Relaxed surfaces of KNaZn2As2 (P-3m1)

Miller indices refer to the conventional cell with roughly a = 4.2 Å, c = 9.2 Å. A slab's termination, or an adsorbate's site, needn't be the most stable one. Unless it was free, the lattice is the bulk crystal's, which may come from another functional.

A (0001) slab (8 As, 4 K, 4 Na and 8 Zn atoms), relaxed in r2SCAN+rVV10:
24
Lattice="4.1731 0 0 0 7.228 0 0 0 34.1312" pbc="T T F"
Na 0 0.121 8.149
Zn 0 4.761 9.697
As 2.087 6.031 9.74
Zn 2.087 1.251 9.94
As 0 2.405 10.053
K 2.087 3.663 12.416
K 0 7.183 12.418
As 2.087 1.204 14.913
As 0 4.819 14.938
Zn 0 2.408 14.992
Zn 2.087 6.025 15.03
Na 0 0.018 17.069
Na 2.087 3.596 17.062
Zn 2.087 1.206 19.139
Zn 0 4.817 19.101
As 0 2.41 19.218
As 2.087 6.023 19.193
K 2.087 3.659 21.713
K 0 7.179 21.715
As 2.087 1.209 24.078
Zn 0 2.363 24.191
As 0 4.811 24.391
Zn 2.087 6.081 24.434
Na 2.087 3.493 25.982

A (0001) slab (4 As, 2 K, 2 Na and 4 Zn atoms), relaxed in r2SCAN+rVV10 with the first 6 atoms held:
12
Lattice="4.1731 0 0 -2.0865 3.614 0 0 0 32.0807" pbc="T T F"
K 0 0 12.423
As 2.087 1.205 14.929
Zn 0 2.409 15.015
Na 0 0 17.066
Zn 2.087 1.205 19.116
As 0 2.409 19.202
Na 0 0 7.677
Zn 2.087 1.205 9.784
As 0 2.409 9.756
K 0 0 21.8
As 2.087 1.205 24.201
Zn 0 2.409 24.492

A (01-11) slab (20 As, 10 K, 10 Na and 20 Zn atoms), relaxed in r2SCAN+rVV10:
60
Lattice="8.3462 0 0 -2.0865 9.9641 0 0 0 32.3996" pbc="T T F"
Na 0 4.372 7.639
As 2.08 6 8.564
As 6.266 6 8.565
K 2.088 9.632 9.411
K 6.258 9.561 9.4
Zn 4.172 6.648 9.509
Zn 0.002 6.711 9.587
Zn 2.144 3.857 9.813
Zn 6.2 3.858 9.812
As -0.001 2.891 10.609
As 4.172 2.898 10.738
As 4.173 8.14 11.544
Na 2.1 5.975 11.634
Na 6.248 5.974 11.633
As 0 8.172 11.579
K 2.074 1.332 12.748
K 6.271 1.326 12.741
Zn 2.097 8.616 12.726
Zn 6.25 8.612 12.736
Zn 0.001 3.999 12.838
Zn 4.172 4.001 12.917
As 2.072 4.427 14.094
As 6.274 4.424 14.089
Na 0.003 6.965 14.527
Na 4.17 6.967 14.532
As 2.09 9.417 14.963
As 6.256 9.423 14.975
Zn 0.007 9.808 16.092
Zn 4.166 9.81 16.1
K -0.001 2.624 16.198
K 4.174 2.62 16.201
Zn 2.08 5.399 16.308
Zn 6.267 5.398 16.299
As -0.004 5.791 17.437
As 4.177 5.784 17.424
Na 2.083 8.243 17.872
Na 6.262 8.241 17.868
As 2.101 0.816 18.306
As 6.245 0.819 18.311
Zn 0.001 1.242 19.482
Zn 4.172 1.244 19.562
K 2.099 3.912 19.651
K 6.248 3.917 19.659
Zn -0.01 6.591 19.674
Zn 4.183 6.595 19.663
As 2.087 7.035 20.821
Na -0.013 9.232 20.765
Na 4.185 9.233 20.766
As 6.259 7.067 20.856
As 0.001 2.345 21.662
As 4.174 2.352 21.791
Zn 2.03 1.386 22.587
Zn 6.32 1.385 22.588
Zn 2.084 8.497 22.812
Zn 6.261 8.56 22.89
K -0.002 5.575 22.988
K 4.175 5.647 22.999
As 0.006 9.208 23.835
As 4.166 9.207 23.835
Na 4.173 0.871 24.761

A (11-24) slab (14 As, 7 K, 7 Na and 14 Zn atoms), relaxed in r2SCAN+rVV10:
42
Lattice="7.228 0 0 0 12.4852 0 0 0 25.2331" pbc="T T F"
K 7.083 6.804 7.476
As 5.967 3.692 7.618
As 1.293 10.153 7.78
Na 0.21 0.336 7.967
Zn 0.853 3.164 8.247
Zn 6.402 9.773 8.539
Zn 5.014 2.201 9.212
As 2.559 2.165 9.446
K 3.598 5.451 9.353
Zn 2.198 8.782 9.496
Na 3.545 11.634 9.499
As 4.655 8.708 9.606
Zn 1.248 0.769 10.919
As 6.061 0.755 10.859
As 1.149 7.297 11.074
Zn 5.968 7.378 11.108
K 7.173 4.124 11.162
Na 0.104 10.341 11.289
Zn 4.866 11.888 12.476
K 3.614 2.721 12.617
Na 3.614 8.964 12.617
As 2.464 11.95 12.555
As 4.764 5.978 12.678
Zn 2.362 6.04 12.757
Na 7.124 7.587 13.944
K 0.055 1.319 14.071
Zn 1.26 10.55 14.125
As 6.079 10.631 14.159
Zn 5.98 4.674 14.314
As 1.167 4.688 14.374
As 2.573 9.22 15.627
Na 3.683 6.294 15.734
Zn 5.03 9.146 15.737
As 4.669 3.278 15.788
K 3.63 12.477 15.88
Zn 2.214 3.242 16.021
Zn 0.826 8.155 16.694
Zn 6.375 2.279 16.987
Na 7.018 5.107 17.266
As 5.935 7.776 17.453
As 1.261 1.75 17.615
K 0.145 11.124 17.757

A (11-22) slab (12 As, 6 K, 6 Na and 12 Zn atoms), relaxed in r2SCAN+rVV10:
36
Lattice="7.228 0 0 0 10.1802 0 0 0 26.8275" pbc="T T F"
As 1.315 2.389 7.959
K 6.949 8.366 8.386
Zn 6.404 1.779 8.519
Na 3.823 3.513 8.796
Zn 0.841 4.286 9.541
As 5.929 5.356 9.515
As 4.724 0.532 9.554
Zn 2.286 0.883 9.593
K 3.527 7.485 10.363
Na 0.017 2.287 11.267
As 1.171 9.73 11.31
Zn 5.978 9.825 11.441
As 2.431 4.423 11.523
Zn 4.894 4.467 11.502
K 0.023 6.68 12.342
Na 3.678 1.704 12.408
Zn 2.33 8.993 13.3
As 4.774 8.976 13.314
Zn 1.284 3.669 13.527
As 6.068 3.687 13.514
Na 7.164 0.778 14.42
K 3.591 5.983 14.485
As 1.183 8.239 15.305
Zn 5.948 8.196 15.325
Zn 4.864 2.838 15.387
As 2.443 2.933 15.517
Na 3.597 0.196 15.561
K 0.087 5.177 16.465
Zn 1.328 1.6 17.234
As 6.118 1.95 17.274
As 4.913 7.307 17.312
Zn 2.773 8.377 17.286
Na 7.019 9.15 18.032
Zn 4.438 0.703 18.308
K 3.893 4.297 18.442
As 2.299 0.093 18.869
